Relaxed structures: I4/mmm WSi2(001) on Fm-3m NbN(100)

1 cell of WSi2(001) on 1 of NbN(100), with [010] along [011]; the film is strained by −2.8% and −2.8% in the plane and +1.1% along its normal. The learned potential PET-MAD placed the film on the substrate, for up to three pairs of terminations. DFT then relaxed up to 6 Å on each side of the interface, with the rest of the substrate held and the rest of the film rigid, and the same atoms of each slab alone.

The interface (6 N, 6 Nb, 6 Si and 3 W atoms), relaxed in r2SCAN+rVV10:
21
Lattice="3.1143 0 0 0 3.1143 0 0 0 38.4" pbc="T T F"
N 0.008 0.002 7.411
Nb 1.563 1.558 7.686
Nb 0.001 0.001 9.609
N 1.558 1.559 9.796
N 0 0 11.962
Nb 1.557 1.557 11.962
Nb 0.403 0.036 14.045
N 1.917 1.591 14.277
N 0.231 0.024 16.244
Nb 1.774 1.58 16.493
Nb 0.495 0.036 18.467
N 2.036 1.592 18.786
Si 2.03 1.59 20.561
W 0.474 0.034 21.822
Si 2.028 1.591 23.142
Si 0.469 0.034 24.446
W 2.026 1.591 25.788
Si 0.47 0.032 27.102
Si 2.028 1.588 28.424
W 0.47 0.032 29.673
Si 2.031 1.589 31.028

The slab of Fm-3m NbN(100) alone (6 N and 6 Nb atoms), relaxed in r2SCAN+rVV10:
12
Lattice="3.1143 0 0 0 3.1143 0 0 0 25.6" pbc="T T F"
N 0.008 0.002 7.146
Nb 1.563 1.558 7.422
Nb 0.001 0.001 9.344
N 1.558 1.559 9.532
N 0 0 11.697
Nb 1.557 1.557 11.697
Nb 0.456 3.08 13.74
N 1.969 1.524 14.008
N 0.305 3.097 16.055
Nb 1.862 1.54 16.226
Nb 0.404 3.085 18.18
N 1.959 1.529 18.535

The strained slab of I4/mmm WSi2(001) alone (6 Si and 3 W atoms), relaxed in r2SCAN+rVV10:
9
Lattice="3.1143 0 0 0 3.1143 0 0 0 24" pbc="T T F"
Si 1.91 1.582 6.762
W 0.352 0.025 8.079
Si 1.91 1.582 9.353
Si 0.352 0.025 10.669
W 1.909 1.583 12.001
Si 0.353 0.024 13.314
Si 1.911 1.58 14.636
W 0.353 0.024 15.885
Si 1.914 1.581 17.24
